Relaxed structures from a DFT study of these cases:
- Mo(CO)6 adsorbed on a full inhibitor layer of pivalic acid (bound by tBuCOOH + OH* → C5H9O2* + H2O; 2.8 per nm²) on amorphous SiO2 with 4.1 OH per nm²
- the reaction [C5H9O2]* + Mo(CO)6 → [C5H9O2]Mo(CO)5* + CO at a full inhibitor layer of pivalic acid (bound by tBuCOOH + OH* → C5H9O2* + H2O; 2.8 per nm²) on amorphous SiO2 with 4.1 OH per nm²
- the reaction Mo(CO)6 → Mo(CO)5* + CO at a full inhibitor layer of pivalic acid (bound by tBuCOOH + OH* → C5H9O2* + H2O; 2.8 per nm²) on amorphous SiO2 with 4.1 OH per nm²
- Mo(CO)6 adsorbed on a full inhibitor layer of pivalic acid (bound by tBuCOOH + OH* → C5H9O2* + H2O; 2.8 per nm²), less one molecule per cell, on amorphous SiO2 with 4.1 OH per nm²
- the reaction [C5H9O2]* + Mo(CO)6 → [C5H9O2]Mo(CO)5* + CO at a full inhibitor layer of pivalic acid (bound by tBuCOOH + OH* → C5H9O2* + H2O; 2.8 per nm²), less one molecule per cell, on amorphous SiO2 with 4.1 OH per nm²
- the reaction Mo(CO)6 → Mo(CO)5* + CO at a full inhibitor layer of pivalic acid (bound by tBuCOOH + OH* → C5H9O2* + H2O; 2.8 per nm²), less one molecule per cell, on amorphous SiO2 with 4.1 OH per nm²

They can include metastable forms and reference structures, such as a clean host or a free molecule. Learned potentials proposed many of the starting structures, and made any amorphous part.

A slab (C15H36O63Si29), relaxed in r2SCAN+rVV10 with the first 34 atoms held:
143
Lattice="12.0481 0 0 -0.1842 12.0409 0 0 0 27.5" pbc="T T F"
H 6.495 8.504 6
H 1.397 2.37 6.221
H 5.891 4.253 6.189
H 11.44 11.547 6.235
O 0.269 11.591 6.618
O 0.771 2.226 6.933
O 8.161 3.645 7.092
H 10.633 4.226 7.212
Si 6.606 3.958 7.436
Si 6.571 8.685 7.449
Si 0.771 0.764 7.654
O 7.192 10.182 7.743
H 2.94 4.14 7.884
Si 9.444 3.98 8.027
O 5.941 2.668 8.148
O 7.549 7.546 8.092
O 5.076 8.57 8.086
O 2.237 0.405 8.21
O 6.488 5.182 8.481
O 9.145 0.083 8.704
O 11.695 0.874 8.784
O 9.067 5.368 8.81
O 3.884 10.753 8.875
O 9.703 2.679 8.951
Si 7.654 6.183 8.968
Si 7.948 10.878 9
Si 3.326 0.06 9.347
Si 10.2 1.178 9.301
Si 4.285 9.267 9.312
O 8.806 9.659 9.647
O 2.968 8.441 9.835
O 6.863 11.426 10.101
O 5.329 9.28 10.562
O 2.308 11.819 10.685
Si 3.011 4.305 9.335
O 3.002 5.899 9.481
O 4.469 1.165 9.66
Si 5.361 2.516 9.668
O 4.384 3.751 9.986
O 1.805 3.607 10.166
O 7.321 6.457 10.52
Si 2.844 7.029 10.595
O 6.519 2.608 10.817
O 10.337 1.101 10.897
Si 9.197 9.479 11.212
O 1.41 6.8 11.322
O 10.672 10.044 11.459
O 11.727 3.288 11.551
O 4.136 7.038 11.592
Si 1.296 3.334 11.683
O 9.026 7.972 11.732
Si 7.099 11.491 11.705
O 9.027 3.176 11.772
Si 10.447 2.376 11.901
Si 4.989 8.393 11.922
Si 7.601 2.433 12.015
Si 7.697 7.063 11.963
Si 2.009 0.307 12.13
O 7.958 0.856 12.077
O 8.16 10.348 12.107
O 1.965 1.94 12.222
O 0.317 11.85 12.354
O 6.43 7.944 12.514
O 1.686 4.587 12.668
O 5.849 11.321 12.715
Si 1.16 6.135 12.794
Si 11.437 10.608 12.762
O 4.014 9.261 12.878
O 8.073 5.916 13.016
O 0.304 9.372 13.238
O 2.761 11.633 13.247
O 10.726 1.788 13.363
O 11.705 6.148 13.412
O 7.104 2.757 13.53
O 1.934 7.203 13.765
O 10.36 11.207 13.85
Si 3.375 10.296 13.95
H 7.845 10.089 14.225
Si 1.138 8.52 14.341
Si 10.328 0.676 14.435
Si 5.958 11.281 14.367
Si 8.534 5.791 14.566
O 9.09 4.303 14.788
O 6.273 0.738 14.934
O 8.831 1.026 14.919
Si 7.43 1.856 14.853
O 9.697 6.866 14.933
O 2.265 9.549 14.873
O 7.152 10.314 14.856
O 4.553 10.747 14.945
Si 11.295 6.572 14.969
H 5.183 7.768 15.02
H 4.381 6.201 15.194
H 2.448 1.053 15.32
O 7.158 6.248 15.358
O 0.027 7.963 15.367
O 11.401 0.71 15.702
H 2.414 2.791 15.678
O 11.686 2.915 15.719
H 9.323 3.979 15.69
C 4.648 7.122 15.717
H 11.73 4.549 15.944
H 3.726 7.623 16.014
C -0.015 1.827 16.116
C 2.413 1.793 16.121
O 11.783 5.517 16.063
O 7.248 2.707 16.235
C 6.766 6.09 16.636
H 3.317 1.676 16.723
H 1.066 11.462 16.848
H 6.537 8.761 16.86
C 1.177 1.592 17.021
C 5.488 6.848 16.961
O 9.243 3.107 17.168
C 8.092 2.765 17.297
O 7.403 5.443 17.432
C 1.19 0.188 17.62
H 4.318 5.114 17.553
C 5.949 8.184 17.576
H 1.182 3.663 17.702
H 7.563 0.222 17.826
H 5.535 1.744 17.821
H 5.068 8.772 17.847
C 4.673 6.054 17.982
C 1.165 2.657 18.122
H 0.296 0.001 18.218
H 2.061 0.085 18.27
H 3.798 6.636 18.279
H 5.641 3.392 18.462
H 6.546 8.013 18.473
C 7.495 2.276 18.598
C 5.971 2.363 18.606
H 9.018 0.712 18.716
C 7.93 0.796 18.68
H 2.048 2.529 18.751
H 0.277 2.565 18.75
H 5.264 5.829 18.87
H 7.516 0.355 19.589
H 5.598 2.012 19.57
H 9.182 3.021 19.745
H 7.797 4.115 19.699
C 8.094 3.068 19.76
H 7.737 2.652 20.704

A slab (C15H36O63Si29), relaxed in r2SCAN+rVV10 with the first 34 atoms held:
143
Lattice="12.0481 0 0 -0.1842 12.0409 0 0 0 27.5" pbc="T T F"
H 6.495 8.504 6
H 1.397 2.37 6.221
H 5.891 4.253 6.189
H 11.44 11.547 6.235
O 0.269 11.591 6.618
O 0.771 2.226 6.933
O 8.161 3.645 7.092
H 10.633 4.226 7.212
Si 6.606 3.958 7.436
Si 6.571 8.685 7.449
Si 0.771 0.764 7.654
O 7.192 10.182 7.743
H 2.94 4.14 7.884
Si 9.444 3.98 8.027
O 5.941 2.668 8.148
O 7.549 7.546 8.092
O 5.076 8.57 8.086
O 2.237 0.405 8.21
O 6.488 5.182 8.481
O 9.145 0.083 8.704
O 11.695 0.874 8.784
O 9.067 5.368 8.81
O 3.884 10.753 8.875
O 9.703 2.679 8.951
Si 7.654 6.183 8.968
Si 7.948 10.878 9
Si 3.326 0.06 9.347
Si 10.2 1.178 9.301
Si 4.285 9.267 9.312
O 8.806 9.659 9.647
O 2.968 8.441 9.835
O 6.863 11.426 10.101
O 5.329 9.28 10.562
O 2.308 11.819 10.685
Si 3.006 4.302 9.335
O 2.992 5.895 9.483
O 4.469 1.165 9.66
Si 5.358 2.518 9.666
O 4.381 3.752 9.984
O 1.802 3.595 10.163
O 7.318 6.459 10.518
Si 2.843 7.029 10.595
O 6.519 2.616 10.811
O 10.338 1.101 10.897
Si 9.195 9.481 11.214
O 1.412 6.804 11.328
O 10.673 10.033 11.471
O 11.729 3.285 11.559
O 4.137 7.037 11.589
Si 1.299 3.326 11.684
O 9.019 7.974 11.735
Si 7.097 11.496 11.703
O 9.029 3.179 11.766
Si 10.446 2.374 11.902
Si 4.987 8.393 11.923
Si 7.6 2.44 12.007
Si 7.691 7.065 11.962
Si 2.011 0.3 12.134
O 7.954 0.863 12.067
O 8.162 10.356 12.108
O 1.965 1.931 12.224
O 0.32 11.837 12.356
O 6.427 7.945 12.517
O 1.702 4.581 12.658
O 5.845 11.331 12.712
Si 1.173 6.125 12.795
Si 11.444 10.595 12.772
O 4.014 9.258 12.882
O 8.062 5.914 13.012
O 0.307 9.357 13.254
O 2.759 11.626 13.255
O 10.714 1.781 13.363
O 11.72 6.128 13.414
O 7.098 2.764 13.52
O 1.947 7.186 13.774
O 10.377 11.198 13.866
Si 3.374 10.29 13.957
H 7.856 10.135 14.215
Si 10.315 0.67 14.434
Si 1.147 8.5 14.351
Si 5.95 11.295 14.364
Si 8.548 5.775 14.551
O 9.125 4.289 14.739
Si 7.422 1.854 14.836
O 7.158 10.342 14.847
O 6.246 0.756 14.93
O 8.801 0.993 14.879
O 9.703 6.86 14.92
O 2.274 9.53 14.882
O 4.555 10.743 14.948
Si 11.298 6.549 14.966
H 5.219 7.75 15.136
O 7.183 6.21 15.376
O 0.039 7.932 15.377
H 4.357 6.259 15.537
O 11.97 2.872 15.587
H 9.381 3.959 15.629
O 11.314 0.742 15.75
H 11.82 4.519 15.883
C 4.739 7.198 15.944
H 2.56 1.007 15.962
O 11.733 5.473 16.062
C -0.01 1.808 16.155
O 7.295 2.709 16.224
H 3.889 7.782 16.302
H 1.387 11.648 16.426
C 6.9 6.111 16.689
H 6.861 8.787 16.746
C 1.999 0.546 16.779
H 2.107 3.287 17.032
O 9.343 3.008 17.078
C 5.709 6.961 17.102
C 0.911 1.493 17.314
C 8.179 2.728 17.253
O 7.571 5.449 17.444
H 2.703 0.319 17.582
C 6.314 8.305 17.556
H 7.304 0.26 17.741
C 1.538 2.79 17.818
H 5.537 2.077 17.899
H 5.502 8.97 17.861
H 4.502 5.371 17.963
H 11.554 11.905 18.097
H 0.774 3.486 18.169
C 4.989 6.298 18.274
C 0.119 0.806 18.434
H 6.984 8.157 18.405
H 8.888 0.5 18.503
C 7.826 0.741 18.572
C 7.602 2.269 18.572
H 2.212 2.565 18.646
H 5.933 3.645 18.623
C 6.109 2.572 18.685
H 4.217 6.973 18.651
H 11.362 1.452 18.789
H 5.682 6.074 19.085
H 0.789 0.602 19.271
H 7.434 0.325 19.503
H 9.439 2.712 19.646
H 5.746 2.217 19.652
C 8.373 2.921 19.718
H 8.236 4.003 19.699
H 8.005 2.535 20.67

A slab (C21H36MoO69Si29), relaxed in r2SCAN+rVV10 with the first 34 atoms held:
156
Lattice="12.0481 0 0 -0.1842 12.0409 0 0 0 30" pbc="T T F"
H 6.495 8.504 6
H 1.397 2.37 6.221
H 5.891 4.253 6.189
H 11.44 11.547 6.235
O 0.269 11.591 6.618
O 0.771 2.226 6.933
O 8.161 3.645 7.092
H 10.633 4.226 7.212
Si 6.606 3.958 7.436
Si 6.571 8.685 7.449
Si 0.771 0.764 7.654
O 7.192 10.182 7.744
H 2.94 4.14 7.884
Si 9.444 3.98 8.027
O 5.941 2.668 8.148
O 7.549 7.546 8.092
O 5.076 8.57 8.086
O 2.237 0.405 8.21
O 6.488 5.182 8.481
O 9.145 0.083 8.704
O 11.695 0.874 8.784
O 9.067 5.368 8.81
O 3.884 10.753 8.875
O 9.703 2.679 8.951
Si 7.654 6.183 8.968
Si 7.948 10.878 9.001
Si 3.326 0.06 9.346
Si 10.2 1.178 9.301
Si 4.285 9.267 9.312
O 8.806 9.659 9.647
O 2.968 8.441 9.835
O 6.863 11.426 10.101
O 5.329 9.28 10.562
O 2.308 11.819 10.685
Si 3.015 4.306 9.333
O 3.014 5.9 9.478
O 4.467 1.165 9.657
Si 5.359 2.514 9.666
O 4.384 3.75 9.986
O 1.805 3.613 10.161
O 7.311 6.471 10.511
Si 2.846 7.029 10.592
O 6.514 2.598 10.815
O 10.345 1.106 10.899
Si 9.193 9.484 11.212
O 1.406 6.797 11.305
O 11.721 3.303 11.534
O 10.67 10.045 11.454
O 4.132 7.042 11.596
O 9.016 3.174 11.746
Si 1.29 3.337 11.674
O 9.029 7.976 11.73
Si 7.095 11.493 11.71
Si 10.442 2.391 11.893
Si 4.994 8.394 11.927
Si 7.596 2.425 12.01
Si 7.706 7.062 11.952
Si 2.005 0.307 12.128
O 7.972 0.853 12.066
O 8.151 10.343 12.108
O 1.957 1.942 12.215
O 0.312 11.853 12.34
O 6.43 7.92 12.525
O 1.674 4.589 12.664
O 5.854 11.347 12.736
Si 1.142 6.137 12.774
Si 11.43 10.617 12.755
O 4.029 9.258 12.896
O 8.121 5.891 12.959
O 0.276 9.381 13.264
O 2.743 11.625 13.25
O 10.741 1.829 13.367
O 11.68 6.154 13.375
O 7.085 2.747 13.519
O 1.907 7.203 13.752
O 10.349 11.234 13.823
Si 3.366 10.294 13.959
Si 1.115 8.512 14.348
H 7.87 10.155 14.303
Si 10.315 0.693 14.412
H 4.532 6.409 14.35
Si 5.946 11.306 14.394
O 9.268 4.127 14.469
Si 8.599 5.592 14.475
H 4.881 4.744 14.835
O 8.823 1.04 14.89
Si 7.423 1.879 14.868
O 2.26 9.527 14.873
O 7.123 10.319 14.888
O 6.267 0.761 14.969
Si 11.305 6.511 14.957
O 9.686 6.679 15.001
O 4.535 10.768 14.951
H 2.122 1.656 15.084
C 4.456 5.692 15.169
H 9.731 3.805 15.257
O 7.15 5.65 15.264
H 3.395 5.545 15.382
O 0.001 7.917 15.359
O 11.424 0.776 15.649
H 1.866 3.338 15.602
C 2.086 2.325 15.947
O 11.917 5.436 15.973
H 11.568 4.542 16.139
O 7.299 2.784 16.2
O 11.056 2.895 16.216
C 6.628 6.43 16.204
H 4.675 8.321 16.188
C 11.766 1.902 16.273
H 3.074 2.324 16.414
C 5.145 6.206 16.434
O 9.968 10.299 16.633
H 1.298 11.787 16.586
O 7.321 7.218 16.816
C 4.505 7.512 16.902
C 1.049 1.847 16.987
H 3.428 7.367 17.005
H 5.406 4.179 17.185
C 9.273 9.607 17.233
C 7.998 3.202 17.305
O 8.624 4.226 17.27
C 1.383 0.423 17.434
H 8.184 0.44 17.388
C 5.03 5.14 17.538
H 3.976 5.02 17.8
H 5.919 1.494 17.923
H 0.854 3.837 17.868
H 4.9 7.826 17.867
H 2.33 0.432 17.977
H 9.677 1.192 17.986
O 5.823 10.717 18.022
H 0.613 0.021 18.097
C 8.628 0.994 18.215
C 1.029 2.807 18.178
C 6.614 9.901 18.178
H 5.575 5.432 18.438
C 7.865 2.296 18.515
Mo 8.08 8.519 18.476
H 1.993 2.761 18.687
C 6.392 1.962 18.787
C 9.613 7.167 18.765
H 0.253 2.531 18.895
O 10.495 6.466 18.956
H 8.595 0.361 19.104
H 5.83 2.854 19.066
H 9.537 3.231 19.542
H 6.343 1.258 19.619
C 8.486 3 19.719
H 7.969 3.936 19.936
C 6.948 7.561 19.887
C 8.784 9.612 19.925
H 8.418 2.351 20.593
O 6.357 7.075 20.74
O 9.185 10.275 20.785
C 11.422 0.58 20.852
O -0.016 11.85 21.057

A slab (C20H36MoO68Si29), relaxed in r2SCAN+rVV10 with the first 34 atoms held:
154
Lattice="12.0481 0 0 -0.1842 12.0409 0 0 0 30" pbc="T T F"
H 6.495 8.504 6
H 1.397 2.37 6.221
H 5.891 4.253 6.189
H 11.44 11.547 6.235
O 0.269 11.591 6.618
O 0.771 2.226 6.933
O 8.161 3.645 7.092
H 10.633 4.226 7.212
Si 6.606 3.958 7.436
Si 6.571 8.685 7.449
Si 0.771 0.764 7.654
O 7.192 10.182 7.744
H 2.94 4.14 7.884
Si 9.444 3.98 8.027
O 5.941 2.668 8.148
O 7.549 7.546 8.092
O 5.076 8.57 8.086
O 2.237 0.405 8.21
O 6.488 5.182 8.481
O 9.145 0.083 8.704
O 11.695 0.874 8.784
O 9.067 5.368 8.81
O 3.884 10.753 8.875
O 9.703 2.679 8.951
Si 7.654 6.183 8.968
Si 7.948 10.878 9.001
Si 3.326 0.06 9.346
Si 10.2 1.178 9.301
Si 4.285 9.267 9.312
O 8.806 9.659 9.647
O 2.968 8.441 9.835
O 6.863 11.426 10.101
O 5.329 9.28 10.562
O 2.308 11.819 10.685
Si 3.015 4.307 9.332
O 3.015 5.9 9.477
O 4.467 1.164 9.657
Si 5.359 2.514 9.665
O 4.384 3.749 9.986
O 1.805 3.614 10.16
O 7.311 6.47 10.511
Si 2.846 7.029 10.591
O 6.515 2.598 10.813
O 10.345 1.107 10.9
Si 9.193 9.484 11.212
O 1.405 6.796 11.302
O 11.721 3.303 11.533
O 10.669 10.046 11.455
O 4.132 7.042 11.596
O 9.016 3.175 11.747
Si 1.29 3.338 11.673
O 9.028 7.976 11.731
Si 7.095 11.493 11.71
Si 10.442 2.392 11.893
Si 4.994 8.393 11.927
Si 7.596 2.425 12.008
Si 7.705 7.061 11.953
Si 2.005 0.307 12.128
O 7.972 0.853 12.066
O 8.15 10.343 12.108
O 1.957 1.942 12.214
O 0.312 11.854 12.34
O 6.43 7.92 12.525
O 1.674 4.589 12.664
O 5.852 11.348 12.735
Si 1.141 6.137 12.772
Si 11.428 10.62 12.756
O 4.029 9.258 12.896
O 8.12 5.891 12.96
O 0.272 9.384 13.268
O 2.743 11.625 13.25
O 10.741 1.833 13.369
O 11.678 6.154 13.373
O 7.081 2.748 13.516
O 1.905 7.205 13.748
O 10.346 11.24 13.821
Si 3.365 10.294 13.959
Si 1.113 8.512 14.348
H 7.866 10.152 14.293
Si 10.313 0.697 14.413
H 4.524 6.453 14.371
Si 5.946 11.306 14.393
O 9.262 4.129 14.477
Si 8.596 5.595 14.477
H 4.871 4.78 14.83
O 8.82 1.046 14.89
Si 7.419 1.881 14.866
O 2.26 9.525 14.872
O 7.126 10.322 14.885
O 6.265 0.762 14.968
Si 11.304 6.51 14.956
O 9.685 6.68 15.001
O 4.535 10.767 14.95
H 2.095 1.683 15.067
C 4.451 5.723 15.179
H 9.719 3.808 15.27
O 7.147 5.659 15.267
H 3.391 5.577 15.396
O 0.002 7.913 15.36
H 1.842 3.358 15.607
O 11.419 0.778 15.653
C 2.069 2.343 15.937
O 11.914 5.431 15.971
H 11.561 4.54 16.141
O 7.291 2.79 16.194
O 11.045 2.893 16.234
C 6.632 6.435 16.214
H 4.691 8.34 16.232
C 11.759 1.902 16.283
H 3.064 2.339 16.391
C 5.149 6.218 16.447
O 9.983 10.278 16.598
H 1.285 11.79 16.574
O 7.33 7.215 16.829
C 4.517 7.522 16.934
C 1.048 1.85 16.987
H 3.44 7.381 17.039
H 5.398 4.18 17.171
C 9.292 9.594 17.209
C 7.98 3.2 17.306
O 8.608 4.223 17.283
C 1.399 0.427 17.424
H 8.166 0.438 17.372
C 5.033 5.139 17.539
H 3.98 5.025 17.808
H 2.365 0.44 17.93
H 5.896 1.489 17.897
H 0.821 3.828 17.89
H 4.917 7.819 17.904
H 9.653 1.187 17.984
O 5.84 10.714 17.995
H 0.655 0.028 18.116
C 8.603 0.987 18.206
C 1.035 2.801 18.185
C 6.638 9.905 18.159
H 5.587 5.415 18.438
C 7.837 2.287 18.51
Mo 8.103 8.527 18.473
H 2.016 2.779 18.664
C 6.362 1.951 18.768
C 9.632 7.169 18.758
H 0.292 2.493 18.923
H 5.798 2.841 19.048
O 10.505 6.458 18.952
H 8.563 0.346 19.088
H 6.306 1.241 19.594
H 9.5 3.218 19.553
C 8.45 2.981 19.723
H 7.93 3.915 19.945
C 6.978 7.589 19.903
C 8.825 9.642 19.899
H 8.373 2.326 20.592
O 9.251 10.322 20.733
O 6.383 7.117 20.762
